Relaxed structures: Pm-3m CoAl(110) on F-43m AlAs(110)

2 cells of CoAl(110) on 1 of AlAs(110), with [1-10] along [1-10]; the film is strained by +0.6% and +0.6% in the plane and −0.1% along its normal. The learned potential PET-MAD placed the film on the substrate, for up to three pairs of terminations. DFT then relaxed up to 6 Å on each side of the interface, with the rest of the substrate held and the rest of the film rigid, and the same atoms of each slab alone.

The interface (21 Al, 9 As and 12 Co atoms), relaxed in r2SCAN+rVV10:
42
Lattice="4.0073 0 0 0 5.6672 0 0 0 43.2" pbc="T T F"
As 2 4.08 7.462
Al 4.004 5.238 8.141
Al 2.004 2.849 9.583
As 4.007 1.425 9.697
As 2.005 4.222 11.66
Al 0.002 5.653 11.7
As 0 1.417 13.682
Al 2.004 2.834 13.682
Al 0 0 15.686
As 2.004 4.25 15.686
As 0 1.417 17.69
Al 2.004 2.834 17.69
As 2.018 4.249 19.7
Al 0.014 5.663 19.686
As 0.006 1.422 21.68
Al 2.005 2.822 21.694
Al 0.216 5.654 23.631
As 2.184 4.12 23.767
Co 1.58 0 25.683
Al 3.65 1.487 25.8
Co 1.663 2.909 25.781
Al 3.669 4.225 25.891
Al 1.67 1.429 27.729
Co 3.67 0.021 27.781
Co 3.683 2.837 27.811
Al 1.674 4.269 27.767
Co 1.672 0.018 29.745
Al 3.676 1.43 29.773
Co 1.674 2.845 29.752
Al 3.677 4.266 29.773
Co 3.679 0.015 31.744
Co 3.679 2.848 31.744
Al 1.675 1.431 31.752
Al 1.675 4.265 31.752
Co 1.675 0.014 33.698
Al 3.678 1.431 33.739
Co 1.675 2.847 33.698
Al 3.678 4.265 33.739
Co 3.678 0.013 35.626
Co 3.678 2.846 35.626
Al 1.674 1.432 35.779
Al 1.674 4.265 35.779

The strained slab of Pm-3m CoAl(110) alone (12 Al and 12 Co atoms), relaxed in r2SCAN+rVV10:
24
Lattice="4.0073 0 0 0 5.6672 0 0 0 24" pbc="T T F"
Al 3.699 1.432 6.943
Al 3.699 4.266 6.943
Co 1.695 0.015 7.113
Co 1.695 2.849 7.113
Co 3.699 0.015 9.038
Al 1.695 1.432 9.009
Co 3.699 2.849 9.038
Al 1.695 4.266 9.009
Co 1.695 0.015 11.01
Al 3.699 1.432 11
Co 1.695 2.849 11.01
Al 3.699 4.266 11
Co 3.699 0.015 12.988
Al 1.694 1.432 12.996
Co 3.699 2.849 12.988
Al 1.694 4.266 12.996
Co 1.694 0.014 14.942
Co 1.694 2.848 14.942
Al 3.698 1.432 14.983
Al 3.698 4.265 14.983
Co 3.698 0.014 16.87
Co 3.698 2.847 16.87
Al 1.694 1.432 17.023
Al 1.694 4.266 17.023
